Relaxed structures from a DFT study of La on Hf's site in a stack of monoclinic HfO2(010) between W(110) electrodes with 5.6 more O per nm²

They can include metastable forms and reference structures, such as a clean host or a free molecule. Learned potentials proposed many of the starting structures, and made any amorphous part.

A periodic cell (Hf55LaO124W75), relaxed in r2SCAN:
255
Lattice="10.59 0 0 -1.6816 10.0883 0 -0.566 0.2273 30.3975" pbc="T T T"
W 2.962 6.196 0.003
W 5.667 6.882 0.023
W 10.467 0.104 0.148
W 2.517 0.911 0.051
W 2.666 3.528 0.078
W 0.255 5.521 0.101
W 3.063 8.843 0.08
W 6.402 0.482 2.152
W 9.106 1.156 2.226
W 3.963 2.496 2.237
W 6.658 3.167 2.17
W 9.358 3.835 2.219
W 4.188 5.186 2.208
W 6.892 5.86 2.171
W -1.008 6.544 2.213
W 4.447 7.885 2.162
W 7.154 8.549 2.185
W 1.994 9.881 2.209
W 1.22 1.834 2.275
W 1.455 4.507 2.256
W 1.693 7.189 2.254
W -0.723 9.225 2.257
W 5.17 1.486 4.398
W 7.873 2.153 4.441
W 2.709 3.501 4.442
W 5.432 4.172 4.42
W 2.969 6.191 4.422
W 5.678 6.859 4.426
W 8.387 7.532 4.449
W 3.228 8.889 4.421
W 5.93 9.548 4.432
W 10.32 0.136 4.467
W 2.435 0.81 4.455
W -0.022 2.837 4.459
W 8.14 4.85 4.452
W 0.244 5.515 4.495
W 0.502 8.205 4.461
W 3.923 2.48 6.62
W 6.654 3.172 6.647
W 4.193 5.156 6.639
W 2.044 9.887 6.63
W 6.391 0.452 6.68
W 9.113 1.147 6.705
W 1.215 1.817 6.655
W 9.358 3.836 6.738
W 1.463 4.497 6.672
W 6.919 5.842 6.661
W 1.766 7.207 6.686
W 4.443 7.854 6.675
W 7.167 8.545 6.687
W -0.734 9.195 6.712
W -0.992 6.508 6.761
W 2.428 0.774 8.812
W 5.164 1.552 8.805
W 5.333 4.179 8.785
W 2.936 6.074 8.845
W 5.609 6.897 8.77
W 0.648 8.254 8.765
W 5.884 9.582 8.815
W 10.357 0.153 8.887
W 7.772 2.134 8.892
W 2.675 3.376 8.895
W 0.393 5.499 8.949
W 0.01 2.852 8.956
W 8.057 4.795 8.982
W 8.244 7.494 9.001
W 3.191 8.887 9.033
O -0.459 7.149 10.099
O 4.938 8.303 10.195
O -0.754 4.48 10.289
O 4.717 5.697 10.378
O 8.215 8.949 10.493
O 7.849 0.734 10.562
O -0.247 1.513 10.634
O 7.812 3.356 10.609
O 5.154 0.706 10.682
O 1.827 5.86 10.656
O 7.681 6.207 10.675
O 2.039 8.471 10.744
O 2.439 0.661 10.824
O 3.079 3.32 10.903
Hf 6.54 2.031 11.569
Hf 1.449 2.201 11.64
Hf 5.962 7.122 11.683
Hf 0.71 7.224 11.808
Hf 8.423 4.798 12.047
Hf 7.664 10.172 12.015
Hf 3.17 4.956 12.054
Hf 2.23 10.075 12.137
O 6.039 8.899 12.623
O 1.431 3.946 12.722
O 6.652 3.857 12.677
O -0.708 6.215 12.936
O 0.631 8.901 12.867
O 4.618 6.302 12.985
O 0.132 1.273 13.126
O 8.006 1.327 13.118
O 5.367 1.27 13.157
O 1.969 6.344 13.23
O 7.235 6.264 13.179
O 2.724 1.341 13.26
O 3.306 8.862 13.446
O 9.368 3.798 13.507
O 8.531 8.925 13.485
O 4.035 3.887 13.571
Hf 0.493 4.912 14.243
Hf 5.799 4.893 14.226
Hf 4.981 9.944 14.158
Hf -0.364 9.993 14.278
Hf 8.494 7.208 14.64
Hf 9.344 2.117 14.655
Hf 4.053 2.154 14.71
Hf 3.246 7.215 14.679
O 5.018 8.218 15.236
O 0.5 3.179 15.307
O 5.818 3.176 15.308
O -0.351 8.216 15.305
O 7.926 0.73 15.629
O 7.08 5.779 15.648
O 2.638 0.753 15.73
O -0.894 5.774 15.656
O 1.787 5.793 15.697
O 4.437 5.804 15.742
O -0.017 0.746 15.769
O 5.293 0.717 15.759
O 8.46 3.142 16.145
O 2.352 8.245 16.134
O 3.177 3.206 16.183
O 7.631 8.213 16.165
Hf 6.7 2.097 16.823
Hf 1.42 2.168 16.845
Hf 0.584 7.179 16.804
Hf 5.868 7.155 16.813
Hf 8.442 4.868 17.218
Hf 7.6 10.008 17.23
Hf 3.153 4.95 17.277
Hf 2.326 9.971 17.27
O 6.703 3.784 17.916
O 1.426 3.906 17.9
O 0.581 8.928 17.884
O 5.881 8.903 17.896
O -0.644 6.189 18.132
O 7.106 6.16 18.217
O 5.424 1.253 18.29
O 0.139 1.422 18.278
O 4.555 6.318 18.28
O 2.795 1.282 18.374
O 8.066 1.256 18.359
O 1.944 6.347 18.363
O 8.556 9.19 18.73
O 4.051 3.877 18.767
O 9.307 3.895 18.797
O 3.224 8.934 18.775
Hf 0.512 4.916 19.428
Hf 5.787 4.892 19.42
Hf -0.278 10.026 19.422
Hf 4.983 9.964 19.429
La 8.459 7.22 19.788
Hf 4.074 2.137 19.877
Hf 9.37 2.14 19.863
Hf 3.231 7.188 19.856
O 0.535 3.163 20.481
O 5.808 3.16 20.519
O 5.043 8.213 20.473
O -0.136 8.331 20.516
O 1.827 5.812 20.85
O 7.949 0.742 20.905
O 2.679 0.775 20.902
O 5.311 0.736 20.992
O 0.008 0.761 21.025
O 6.982 5.705 20.982
O 4.428 5.807 20.963
O -0.726 5.712 21.058
O 3.15 3.2 21.331
O 8.456 3.177 21.368
O 2.416 8.221 21.42
O 7.598 8.25 21.617
Hf 1.422 2.133 22.029
Hf 6.727 2.134 22.038
Hf 0.607 7.184 22
Hf 5.868 7.217 22.063
Hf 3.162 4.943 22.411
Hf 8.453 4.946 22.445
Hf 2.349 9.973 22.469
Hf 7.597 10.002 22.526
O 1.42 3.886 23.069
O 0.585 8.921 23.147
O 6.73 3.848 23.151
O 5.799 8.966 23.182
O 2.783 1.287 23.512
O 5.427 1.278 23.538
O 1.958 6.335 23.509
O 4.595 6.347 23.513
O -0.722 6.389 23.515
O 0.139 1.267 23.582
O 8.056 1.294 23.611
O 7.239 6.324 23.612
O 4.091 3.904 23.877
O 9.355 3.886 23.905
O 3.208 8.948 24.016
O 8.464 8.972 24.103
Hf 0.511 4.952 24.532
Hf 5.832 4.953 24.578
Hf -0.331 9.915 24.6
Hf 4.93 9.966 24.686
Hf 3.992 2.195 25.001
Hf 3.264 7.167 25.046
Hf 9.298 2.183 25.074
Hf 8.532 7.185 25.12
O 0.409 3.245 25.656
O 5.637 3.323 25.787
O -0.364 8.279 25.871
O 4.946 8.251 25.852
O 2.542 0.799 25.981
O 1.865 5.779 25.957
O 7.83 0.792 26.14
O -0.786 5.791 26.093
O 7.159 5.774 26.098
O 4.506 5.81 26.155
O 5.183 0.91 26.316
O 2.965 3.235 26.368
O 8.219 3.27 26.392
O 2.28 8.312 26.444
O -0.179 0.89 26.525
O 7.5 8.274 26.616
Hf 0.769 7.023 27.15
Hf 6.589 2.344 27.249
Hf 5.959 6.996 27.224
Hf 1.25 2.352 27.272
Hf 2.041 10.017 27.446
Hf 3.496 4.725 27.694
Hf 8.843 4.796 27.703
Hf 7.383 9.981 27.655
O -0.513 3.182 28.308
O 2.434 6.351 28.426
O 2.311 1.051 28.472
O 1.923 3.793 28.514
O -0.24 5.955 28.51
O 4.797 3.05 28.592
O 7.504 1.052 28.662
O 7.302 3.715 28.731
O 5.067 5.775 28.712
O 7.666 6.345 28.669
O 1.029 8.578 28.655
O 5.821 8.418 28.79
O -1.809 9.043 29.027
O 3.399 10.241 29.044
W -0.523 3.001 30.273
W 7.86 7.684 30.347
W -0.115 8.481 30.343
W 5.415 9.827 30.3
W 4.612 1.766 30.364
W 7.457 2.358 30.385
W 4.831 4.39 30.366
W 7.593 5.05 30.385

A periodic cell (Hf55LaO124W75), relaxed in r2SCAN:
255
Lattice="10.59 0 0 -1.6816 10.0883 0 -0.566 0.2273 30.3975" pbc="T T T"
W 2.961 6.195 0.003
W 5.662 6.875 0.035
W 2.517 0.909 0.05
W 2.667 3.527 0.078
W 0.247 5.52 0.101
W 3.066 8.84 0.082
W 10.47 0.11 0.151
W 6.401 0.482 2.156
W 9.105 1.155 2.227
W 3.963 2.494 2.237
W 6.658 3.167 2.169
W 9.356 3.834 2.217
W 4.185 5.184 2.21
W 6.892 5.86 2.168
W -1.011 6.545 2.214
W 4.443 7.884 2.167
W 7.151 8.549 2.183
W 1.992 9.88 2.208
W 1.22 1.833 2.275
W 1.453 4.506 2.255
W 1.691 7.187 2.251
W -0.725 9.222 2.255
W 5.169 1.485 4.399
W 7.872 2.152 4.442
W 2.708 3.499 4.443
W 5.431 4.171 4.419
W 2.967 6.189 4.422
W 5.677 6.857 4.427
W 8.385 7.531 4.449
W 3.226 8.888 4.422
W 5.929 9.546 4.433
W 10.319 0.135 4.467
W 2.433 0.808 4.454
W -0.023 2.836 4.459
W 8.139 4.848 4.453
W 0.242 5.514 4.492
W 0.501 8.204 4.461
W 3.922 2.478 6.62
W 6.653 3.17 6.647
W 4.192 5.154 6.639
W 2.042 9.886 6.63
W 6.39 0.451 6.68
W 9.112 1.146 6.705
W 1.214 1.816 6.654
W 9.358 3.835 6.738
W 1.462 4.495 6.673
W 6.918 5.841 6.66
W 1.764 7.205 6.685
W 4.442 7.853 6.674
W 7.167 8.544 6.688
W -0.734 9.193 6.712
W -0.993 6.507 6.76
W 2.426 0.773 8.812
W 5.164 1.55 8.805
W 5.332 4.177 8.783
W 2.938 6.072 8.846
W 5.61 6.895 8.77
W 0.647 8.252 8.763
W 5.882 9.581 8.813
W 10.358 0.152 8.887
W 7.771 2.133 8.892
W 2.675 3.375 8.896
W 0.392 5.498 8.949
W 0.009 2.85 8.955
W 8.058 4.792 8.981
W 8.244 7.492 9
W 3.192 8.881 9.028
O -0.459 7.149 10.099
O 4.937 8.302 10.193
O -0.755 4.48 10.288
O 4.713 5.698 10.378
O 8.214 8.948 10.491
O 7.847 0.732 10.561
O -0.248 1.512 10.633
O 7.812 3.355 10.609
O 5.154 0.711 10.687
O 1.826 5.86 10.657
O 7.679 6.206 10.675
O 2.04 8.472 10.743
O 2.438 0.66 10.825
O 3.08 3.319 10.904
Hf 6.54 2.031 11.571
Hf 1.449 2.201 11.639
Hf 5.961 7.122 11.681
Hf 0.711 7.225 11.806
Hf 8.422 4.798 12.046
Hf 7.664 10.172 12.015
Hf 3.17 4.956 12.054
Hf 2.23 10.076 12.137
O 6.039 8.899 12.623
O 1.43 3.946 12.721
O 6.649 3.858 12.676
O -0.708 6.216 12.936
O 0.63 8.901 12.867
O 4.618 6.303 12.985
O 0.131 1.274 13.126
O 8.007 1.327 13.116
O 5.367 1.27 13.16
O 1.969 6.343 13.23
O 7.235 6.264 13.179
O 2.724 1.342 13.26
O 3.306 8.862 13.445
O 9.368 3.799 13.507
O 8.532 8.925 13.483
O 4.034 3.888 13.571
Hf 0.492 4.912 14.242
Hf 5.798 4.894 14.226
Hf 4.981 9.943 14.158
Hf -0.364 9.994 14.277
Hf 8.493 7.209 14.639
Hf 9.343 2.117 14.655
Hf 4.052 2.154 14.711
Hf 3.244 7.216 14.679
O 5.016 8.219 15.238
O 0.498 3.179 15.307
O 5.816 3.177 15.309
O -0.352 8.218 15.306
O 7.925 0.73 15.628
O 7.078 5.779 15.648
O 2.637 0.754 15.73
O -0.895 5.775 15.656
O 1.785 5.793 15.698
O 4.436 5.806 15.743
O -0.018 0.747 15.768
O 5.292 0.718 15.762
O 8.459 3.142 16.145
O 2.35 8.246 16.133
O 3.175 3.207 16.184
O 7.629 8.213 16.162
Hf 6.7 2.097 16.823
Hf 1.419 2.17 16.845
Hf 0.583 7.178 16.803
Hf 5.867 7.155 16.813
Hf 8.441 4.869 17.218
Hf 7.601 10.008 17.23
Hf 3.151 4.951 17.277
Hf 2.325 9.972 17.272
O 6.703 3.784 17.917
O 1.426 3.907 17.901
O 0.581 8.927 17.887
O 5.883 8.902 17.899
O -0.646 6.19 18.132
O 7.106 6.16 18.217
O 5.424 1.254 18.291
O 0.139 1.422 18.279
O 4.554 6.318 18.28
O 2.794 1.282 18.375
O 8.066 1.256 18.358
O 1.943 6.347 18.363
O 8.558 9.188 18.724
O 4.05 3.878 18.766
O 9.307 3.896 18.796
O 3.224 8.935 18.775
Hf 0.51 4.917 19.428
Hf 5.786 4.891 19.419
Hf -0.278 10.028 19.42
Hf 4.983 9.964 19.428
La 8.458 7.222 19.788
Hf 4.073 2.137 19.878
Hf 9.369 2.141 19.864
Hf 3.229 7.189 19.858
O 0.533 3.165 20.482
O 5.806 3.162 20.52
O 5.04 8.215 20.477
O -0.139 8.334 20.521
O 7.948 0.742 20.904
O 2.678 0.776 20.902
O 1.824 5.815 20.85
O 5.311 0.738 20.994
O 0.007 0.762 21.025
O 6.98 5.707 20.981
O 4.427 5.809 20.965
O -0.728 5.713 21.057
O 3.148 3.203 21.33
O 8.453 3.179 21.365
O 2.414 8.222 21.42
O 7.593 8.252 21.614
Hf 1.422 2.133 22.028
Hf 6.727 2.133 22.038
Hf 0.605 7.187 21.999
Hf 5.866 7.215 22.062
Hf 3.16 4.944 22.412
Hf 8.452 4.947 22.443
Hf 2.349 9.973 22.472
Hf 7.597 10 22.527
O 1.42 3.887 23.069
O 6.729 3.848 23.15
O 0.586 8.923 23.151
O 5.802 8.964 23.189
O 2.784 1.29 23.512
O 5.428 1.276 23.54
O 1.958 6.336 23.51
O 4.594 6.349 23.515
O -0.723 6.39 23.515
O 0.14 1.269 23.581
O 8.056 1.296 23.607
O 7.238 6.324 23.609
O 4.092 3.904 23.876
O 9.355 3.888 23.902
O 3.211 8.947 24.018
O 8.467 8.972 24.1
Hf 0.511 4.956 24.53
Hf 5.831 4.953 24.576
Hf -0.332 9.918 24.603
Hf 4.932 9.964 24.688
Hf 3.994 2.196 25.002
Hf 9.299 2.185 25.068
Hf 3.263 7.167 25.05
Hf 8.533 7.185 25.12
O 0.408 3.248 25.655
O 5.638 3.324 25.787
O -0.366 8.281 25.874
O 4.941 8.256 25.871
O 2.547 0.801 25.981
O 1.863 5.783 25.956
O 7.835 0.795 26.136
O -0.787 5.792 26.093
O 7.155 5.777 26.093
O 4.506 5.81 26.156
O 5.185 0.911 26.319
O 2.966 3.239 26.365
O 8.219 3.27 26.387
O 2.276 8.315 26.445
O -0.172 0.889 26.516
O 7.499 8.276 26.613
Hf 6.591 2.343 27.248
Hf 0.768 7.024 27.152
Hf 5.964 6.991 27.224
Hf 1.254 2.355 27.267
Hf 2.042 10.018 27.451
Hf 7.394 9.987 27.649
Hf 3.5 4.723 27.698
Hf 8.853 4.786 27.703
O -0.508 3.175 28.306
O 2.435 6.349 28.426
O 2.306 1.05 28.47
O 1.926 3.791 28.514
O -0.235 5.952 28.511
O 4.798 3.047 28.591
O 7.511 1.044 28.657
O 7.304 3.711 28.73
O 5.071 5.776 28.712
O 7.676 6.336 28.658
O 1.032 8.577 28.661
O 5.892 8.393 28.838
O -1.81 9.051 29.019
O 3.41 10.233 29.043
W -0.52 3.001 30.276
W 7.846 7.686 30.319
W -0.123 8.481 30.343
W 5.404 9.833 30.306
W 4.616 1.763 30.364
W 7.458 2.355 30.386
W 4.831 4.386 30.366
W 7.596 5.051 30.38

A periodic cell (Hf55LaO124W75), relaxed in HSE06:
255
Lattice="10.59 0 0 -1.6816 10.0883 0 -0.566 0.2273 30.3975" pbc="T T T"
W 2.954 6.188 0.007
W 2.52 0.911 0.054
W 2.671 3.519 0.089
W 0.239 5.532 0.115
W 5.662 6.863 0.064
W 3.064 8.843 0.094
W 10.479 0.117 0.17
W 6.4 0.486 2.16
W 9.106 1.157 2.227
W 3.963 2.495 2.244
W 6.66 3.17 2.173
W 9.355 3.836 2.222
W 4.182 5.183 2.217
W 6.896 5.864 2.173
W -1.007 6.546 2.223
W 4.443 7.883 2.171
W 7.151 8.554 2.193
W 1.992 9.877 2.21
W 1.221 1.831 2.282
W 1.451 4.506 2.253
W 1.691 7.187 2.256
W -0.726 9.221 2.256
W 5.167 1.487 4.399
W 7.872 2.154 4.444
W 2.707 3.501 4.444
W 5.434 4.173 4.419
W 2.965 6.189 4.42
W 5.676 6.859 4.431
W 8.384 7.532 4.448
W 3.223 8.892 4.424
W 5.929 9.547 4.437
W 10.319 0.137 4.47
W 2.43 0.81 4.456
W -0.024 2.837 4.455
W 8.14 4.85 4.454
W 0.24 5.517 4.49
W 0.501 8.206 4.461
W 1.217 1.815 6.647
W 3.925 2.48 6.616
W 6.654 3.174 6.64
W 4.191 5.157 6.637
W 2.042 9.886 6.632
W 6.387 0.452 6.681
W 9.116 1.146 6.703
W 9.36 3.836 6.731
W 1.46 4.495 6.668
W 6.918 5.844 6.658
W 1.762 7.208 6.689
W 4.433 7.855 6.672
W 7.164 8.55 6.686
W -0.738 9.194 6.712
W -0.995 6.51 6.755
W 5.598 6.908 8.75
W 2.426 0.781 8.797
W 5.164 1.565 8.797
W 5.33 4.191 8.775
W 2.933 6.078 8.838
W 0.659 8.25 8.767
W 5.882 9.586 8.796
W 10.363 0.151 8.88
W 7.761 2.138 8.883
W 0.004 2.852 8.944
W 2.671 3.383 8.882
W 8.065 4.792 8.983
W 0.401 5.496 8.951
W 8.254 7.486 8.994
W 3.189 8.925 9.056
O -0.462 7.138 10.078
O 4.956 8.303 10.174
O -0.762 4.463 10.263
O 4.71 5.713 10.329
O 7.859 0.741 10.54
O 8.206 8.948 10.47
O 5.167 0.611 10.632
O -0.24 1.5 10.615
O 7.8 3.355 10.592
O 1.81 5.864 10.648
O 7.699 6.195 10.661
O 1.997 8.466 10.725
O 2.45 0.677 10.815
O 3.049 3.334 10.89
Hf 6.526 2.02 11.532
Hf 1.445 2.2 11.623
Hf 5.967 7.118 11.661
Hf 0.695 7.219 11.799
Hf 8.414 4.783 12.039
Hf 3.149 4.953 12.048
Hf 7.66 10.168 12
Hf 2.214 10.064 12.121
O 6.046 8.886 12.612
O 6.655 3.839 12.669
O 1.432 3.939 12.73
O -0.713 6.201 12.931
O 0.634 8.892 12.87
O 4.619 6.29 12.954
O 0.124 1.265 13.116
O 5.353 1.261 13.118
O 8.001 1.307 13.108
O 7.231 6.25 13.162
O 1.961 6.341 13.221
O 2.718 1.327 13.255
O 3.31 8.857 13.428
O 9.37 3.79 13.496
O 8.54 8.916 13.466
O 4.037 3.885 13.555
Hf 4.972 9.941 14.144
Hf 0.482 4.904 14.243
Hf 5.792 4.885 14.21
Hf -0.373 9.989 14.272
Hf 9.335 2.113 14.648
Hf 8.487 7.207 14.631
Hf 4.043 2.154 14.698
Hf 3.238 7.219 14.67
O 5 8.223 15.236
O 0.478 3.179 15.315
O 5.799 3.177 15.306
O -0.371 8.218 15.312
O 7.915 0.735 15.624
O 7.069 5.785 15.636
O 5.283 0.725 15.742
O 2.627 0.759 15.729
O -0.903 5.779 15.652
O 1.777 5.8 15.693
O 4.429 5.812 15.73
O -0.027 0.749 15.762
O 8.441 3.144 16.131
O 2.335 8.248 16.118
O 7.607 8.216 16.141
O 3.157 3.208 16.166
Hf 6.696 2.1 16.816
Hf 1.414 2.169 16.845
Hf 0.581 7.18 16.804
Hf 5.866 7.155 16.805
Hf 8.437 4.866 17.215
Hf 7.595 10 17.227
Hf 3.148 4.946 17.271
Hf 2.322 9.969 17.265
O 6.71 3.783 17.919
O 1.434 3.902 17.907
O 0.598 8.922 17.895
O 5.892 8.895 17.907
O -0.647 6.185 18.133
O 7.108 6.16 18.214
O 5.424 1.246 18.284
O 0.139 1.41 18.282
O 4.554 6.309 18.276
O 8.065 1.247 18.356
O 2.794 1.275 18.373
O 1.944 6.339 18.358
O 8.58 9.164 18.695
O 4.059 3.874 18.755
O 9.316 3.891 18.785
O 3.235 8.931 18.763
Hf 0.508 4.915 19.429
Hf 5.783 4.891 19.418
Hf -0.282 10.023 19.421
Hf 4.979 9.962 19.428
La 8.459 7.221 19.79
Hf 4.071 2.14 19.877
Hf 9.368 2.142 19.863
Hf 3.229 7.191 19.856
O 0.521 3.168 20.492
O 5.795 3.166 20.526
O 5.022 8.221 20.489
O -0.157 8.337 20.532
O 2.675 0.783 20.905
O 7.942 0.75 20.908
O 1.822 5.823 20.851
O 5.306 0.747 20.995
O 0.002 0.768 21.025
O 6.978 5.718 20.98
O 4.423 5.815 20.967
O -0.732 5.724 21.057
O 3.138 3.206 21.325
O 8.442 3.184 21.36
O 2.402 8.228 21.413
O 7.577 8.263 21.597
Hf 1.424 2.138 22.032
Hf 6.727 2.139 22.041
Hf 0.607 7.192 22.003
Hf 5.868 7.22 22.067
Hf 3.159 4.943 22.416
Hf 8.45 4.947 22.444
Hf 2.35 9.972 22.478
Hf 7.597 10 22.532
O 1.43 3.887 23.081
O 6.739 3.85 23.158
O 0.601 8.922 23.164
O 5.819 8.959 23.213
O 2.789 1.286 23.52
O 1.963 6.332 23.51
O 4.597 6.347 23.526
O -0.719 6.387 23.522
O 0.145 1.264 23.587
O 5.434 1.27 23.551
O 8.061 1.293 23.613
O 7.243 6.32 23.606
O 4.102 3.902 23.877
O 9.366 3.89 23.901
O 3.228 8.945 24.02
O 8.484 8.968 24.095
Hf 0.513 4.96 24.538
Hf 5.831 4.954 24.582
Hf -0.322 9.92 24.612
Hf 4.938 9.966 24.7
Hf 4.001 2.201 25.014
Hf 9.304 2.199 25.073
Hf 3.267 7.174 25.063
Hf 8.538 7.192 25.125
O 0.407 3.257 25.67
O 5.642 3.328 25.799
O -0.372 8.287 25.885
O 4.934 8.266 25.906
O 2.564 0.8 25.993
O 1.856 5.808 25.954
O 7.845 0.807 26.145
O -0.788 5.8 26.106
O 7.144 5.804 26.087
O 4.507 5.817 26.173
O 5.192 0.922 26.338
O 2.973 3.245 26.378
O 8.224 3.279 26.401
O -0.163 0.902 26.516
O 2.272 8.328 26.457
O 7.492 8.29 26.629
Hf 0.772 7.033 27.164
Hf 5.972 6.99 27.237
Hf 1.268 2.361 27.28
Hf 6.601 2.35 27.263
Hf 2.058 10.024 27.476
Hf 3.511 4.721 27.726
Hf 8.876 4.781 27.729
Hf 7.417 10.006 27.654
O -0.492 3.177 28.322
O 2.429 6.343 28.442
O 2.313 1.048 28.475
O 1.94 3.788 28.526
O -0.233 5.97 28.523
O 4.814 3.053 28.616
O 7.519 1.034 28.664
O 7.32 3.705 28.747
O 5.072 5.785 28.731
O 7.688 6.323 28.666
O 1.051 8.585 28.687
O 5.986 8.356 28.931
O -1.806 9.062 29.035
O 3.45 10.222 29.077
W -0.509 3 30.277
W 7.815 7.698 30.293
W -0.129 8.48 30.346
W 5.387 9.844 30.312
W 4.614 1.755 30.379
W 7.474 2.351 30.391
W 4.838 4.381 30.38
W 7.605 5.053 30.387
